Relaxed structures from a DFT study of the reaction Si2H6(g) + H* → Si2H5* + H2(g) (exchange with a surface group; the molecule's Si atom gives one of its own H atoms to the leaving group, and takes the surface's) at a surface Si atom that is rebonded to a step on H-covered Si(001)-2×1 with rebonded SB steps

They can include metastable forms and reference structures, such as a clean host or a free molecule. Learned potentials proposed many of the starting structures, and made any amorphous part.

A slab (H96Si206), relaxed in r2SCAN+rVV10 with the first 128 atoms held:
302
Lattice="15.3748 0 0 0 30.7495 0 0 0 25" pbc="T T F"
H 1.922 0.789 6
H 5.766 0.789 6
H 9.609 0.789 6
H 13.453 0.789 6
H 1.922 3.055 6
H 5.766 3.055 6
H 9.609 3.055 6
H 13.453 3.055 6
H 1.922 4.633 6
H 5.766 4.633 6
H 9.609 4.633 6
H 13.453 4.633 6
H 1.922 6.899 6
H 5.766 6.899 6
H 9.609 6.899 6
H 13.453 6.899 6
H 1.922 8.476 6
H 5.766 8.476 6
H 9.609 8.476 6
H 13.453 8.476 6
H 1.922 10.742 6
H 5.766 10.742 6
H 9.609 10.742 6
H 13.453 10.742 6
H 1.922 12.32 6
H 5.766 12.32 6
H 9.609 12.32 6
H 13.453 12.32 6
H 1.922 14.586 6
H 5.766 14.586 6
H 9.609 14.586 6
H 13.453 14.586 6
H 1.922 16.164 6
H 5.766 16.164 6
H 9.609 16.164 6
H 13.453 16.164 6
H 1.922 18.43 6
H 5.766 18.43 6
H 9.609 18.43 6
H 13.453 18.43 6
H 1.922 20.007 6
H 5.766 20.007 6
H 9.609 20.007 6
H 13.453 20.007 6
H 1.922 22.273 6
H 5.766 22.273 6
H 9.609 22.273 6
H 13.453 22.273 6
H 1.922 23.851 6
H 5.766 23.851 6
H 9.609 23.851 6
H 13.453 23.851 6
H 1.922 26.117 6
H 5.766 26.117 6
H 9.609 26.117 6
H 13.453 26.117 6
H 1.922 27.695 6
H 5.766 27.695 6
H 9.609 27.695 6
H 13.453 27.695 6
H 1.922 29.961 6
H 5.766 29.961 6
H 9.609 29.961 6
H 13.453 29.961 6
Si 1.922 1.922 6.968
Si 5.766 1.922 6.968
Si 9.609 1.922 6.968
Si 13.453 1.922 6.968
Si 1.922 5.766 6.968
Si 5.766 5.766 6.968
Si 9.609 5.766 6.968
Si 13.453 5.766 6.968
Si 1.922 9.609 6.968
Si 5.766 9.609 6.968
Si 9.609 9.609 6.968
Si 13.453 9.609 6.968
Si 1.922 13.453 6.968
Si 5.766 13.453 6.968
Si 9.609 13.453 6.968
Si 13.453 13.453 6.968
Si 1.922 17.297 6.968
Si 5.766 17.297 6.968
Si 9.609 17.297 6.968
Si 13.453 17.297 6.968
Si 1.922 21.14 6.968
Si 5.766 21.14 6.968
Si 9.609 21.14 6.968
Si 13.453 21.14 6.968
Si 1.922 24.984 6.968
Si 5.766 24.984 6.968
Si 9.609 24.984 6.968
Si 13.453 24.984 6.968
Si 1.922 28.828 6.968
Si 5.766 28.828 6.968
Si 9.609 28.828 6.968
Si 13.453 28.828 6.968
Si 0 1.922 8.327
Si 3.844 1.922 8.327
Si 7.687 1.922 8.327
Si 11.531 1.922 8.327
Si 0 5.766 8.327
Si 3.844 5.766 8.327
Si 7.687 5.766 8.327
Si 11.531 5.766 8.327
Si 0 9.609 8.327
Si 3.844 9.609 8.327
Si 7.687 9.609 8.327
Si 11.531 9.609 8.327
Si 0 13.453 8.327
Si 3.844 13.453 8.327
Si 7.687 13.453 8.327
Si 11.531 13.453 8.327
Si 0 17.297 8.327
Si 3.844 17.297 8.327
Si 7.687 17.297 8.327
Si 11.531 17.297 8.327
Si 0 21.14 8.327
Si 3.844 21.14 8.327
Si 7.687 21.14 8.327
Si 11.531 21.14 8.327
Si 0 24.984 8.327
Si 3.844 24.984 8.327
Si 7.687 24.984 8.327
Si 11.531 24.984 8.327
Si 0 28.828 8.327
Si 3.844 28.828 8.327
Si 7.687 28.828 8.327
Si 11.531 28.828 8.327
Si 0 3.844 9.63
Si 3.843 3.843 9.629
Si 7.689 3.844 9.631
Si 11.53 3.844 9.631
Si 3.862 11.527 9.615
Si 7.667 11.527 9.614
Si 11.55 11.527 9.615
Si 15.355 11.526 9.615
Si 3.863 26.911 9.616
Si 7.668 26.911 9.616
Si 11.551 26.91 9.616
Si 15.355 26.911 9.616
Si 3.869 15.38 9.669
Si 7.662 15.38 9.668
Si 11.556 15.38 9.669
Si 15.351 15.38 9.668
Si 3.877 19.218 9.711
Si 7.655 19.218 9.711
Si 11.564 19.218 9.711
Si 15.342 19.218 9.711
Si 3.869 23.056 9.669
Si 7.663 23.056 9.669
Si 11.556 23.056 9.669
Si 15.35 23.056 9.669
Si 3.846 7.718 9.795
Si 7.687 7.717 9.795
Si 11.532 7.718 9.796
Si 15.372 7.718 9.795
Si -0.002 30.719 9.794
Si 3.845 30.719 9.794
Si 7.685 30.719 9.794
Si 11.533 30.719 9.794
Si 1.922 3.844 10.944
Si 5.765 3.843 10.943
Si 9.61 3.847 10.948
Si 13.453 3.843 10.944
Si 1.922 11.497 10.869
Si 9.608 11.498 10.867
Si 1.922 26.94 10.869
Si 9.609 26.94 10.869
Si 5.765 11.58 10.955
Si 13.453 11.58 10.957
Si 1.922 15.38 10.953
Si 9.609 15.382 10.952
Si 1.922 19.218 11.006
Si 9.609 19.219 11.006
Si 1.922 23.056 10.953
Si 9.609 23.056 10.953
Si 5.766 26.857 10.958
Si 13.453 26.857 10.958
Si 5.766 15.427 11.073
Si 13.454 15.429 11.072
Si 5.766 23.009 11.073
Si 13.453 23.009 11.073
Si 1.922 7.757 11.234
Si 5.767 7.778 11.244
Si 9.609 7.758 11.239
Si 13.452 7.776 11.246
Si 5.766 19.218 11.174
Si 13.453 19.218 11.174
Si 1.922 30.679 11.234
Si 5.765 30.658 11.244
Si 9.609 30.679 11.233
Si 13.454 30.658 11.244
Si 1.922 13.393 12.161
Si 9.61 13.394 12.159
Si 1.922 25.043 12.161
Si 9.609 25.043 12.161
Si 5.764 13.469 12.337
Si 13.455 13.471 12.336
Si 1.922 17.269 12.304
Si 9.609 17.269 12.304
Si 1.922 21.168 12.304
Si 9.609 21.168 12.304
Si 5.766 24.966 12.338
Si 13.453 24.966 12.338
Si 1.922 2.01 12.428
Si 5.764 2.002 12.425
Si 9.609 2.009 12.427
Si 13.454 2.001 12.424
Si 1.922 5.677 12.429
Si 5.765 5.684 12.424
Si 9.61 5.679 12.44
Si 13.453 5.682 12.427
Si 1.923 9.848 12.525
Si 9.605 9.853 12.524
Si 1.922 28.588 12.525
Si 9.609 28.588 12.525
Si 5.771 9.881 12.555
Si 13.454 9.879 12.559
Si 5.766 17.272 12.556
Si 13.453 17.272 12.556
Si 5.766 21.164 12.556
Si 13.453 21.164 12.556
Si 5.765 28.557 12.559
Si 13.453 28.557 12.559
Si 3.845 2.638 13.641
Si 7.685 2.635 13.64
Si 11.534 2.632 13.639
Si 15.373 2.637 13.641
Si -0.001 5.048 13.642
Si 3.846 5.049 13.641
Si 7.681 5.045 13.641
Si 11.536 5.041 13.646
Si 0.063 13.133 13.567
Si 3.782 13.131 13.568
Si 7.75 13.134 13.564
Si 11.47 13.138 13.563
Si 0.062 25.303 13.567
Si 3.781 25.303 13.567
Si 7.75 25.303 13.567
Si 11.469 25.303 13.567
Si 0.025 10.635 13.737
Si 3.823 10.632 13.735
Si 11.507 10.643 13.728
Si 0.024 27.802 13.736
Si 3.82 27.802 13.736
Si 7.711 27.802 13.736
Si 11.507 27.802 13.736
Si 7.712 10.629 13.76
Si 0.116 17.18 13.804
Si 3.728 17.18 13.804
Si 7.803 17.181 13.804
Si 11.415 17.181 13.804
Si 0.116 21.256 13.804
Si 3.728 21.256 13.804
Si 7.803 21.256 13.804
Si 11.416 21.256 13.804
Si 0.712 15.067 14.9
Si 3.133 15.066 14.9
Si 8.398 15.066 14.9
Si 10.819 15.067 14.9
Si 0.712 23.369 14.9
Si 3.132 23.369 14.9
Si 8.399 23.369 14.9
Si 10.82 23.369 14.9
H -0.001 2.111 15.039
H 3.845 2.112 15.039
H 7.685 2.109 15.038
H 11.533 2.105 15.037
H -0.001 5.574 15.04
H 3.847 5.576 15.039
H 7.666 5.565 15.041
H 11.548 5.552 15.049
H 9.778 7.617 14.954
Si 0.715 19.218 14.98
Si 3.129 19.218 14.98
Si 8.402 19.218 14.981
Si 10.817 19.218 14.98
H 0.04 10.143 15.146
H 3.801 10.142 15.145
H 11.493 10.164 15.141
H 0.039 28.293 15.146
H 3.804 28.293 15.146
H 7.727 28.293 15.146
H 11.492 28.293 15.146
Si 7.664 9.763 15.948
H 6.328 9.145 16.174
Si 9.324 8.133 16.275
H 0.228 15.067 16.314
H 3.617 15.067 16.314
H 7.914 15.066 16.314
H 11.304 15.066 16.313
H 0.227 23.369 16.314
H 3.616 23.369 16.314
H 7.915 23.369 16.314
H 11.304 23.369 16.314
H 0.221 19.218 16.39
H 3.623 19.218 16.39
H 7.909 19.219 16.391
H 11.31 19.218 16.39
H 10.497 8.708 16.98
H 7.826 10.85 16.952
H 8.804 6.993 17.072
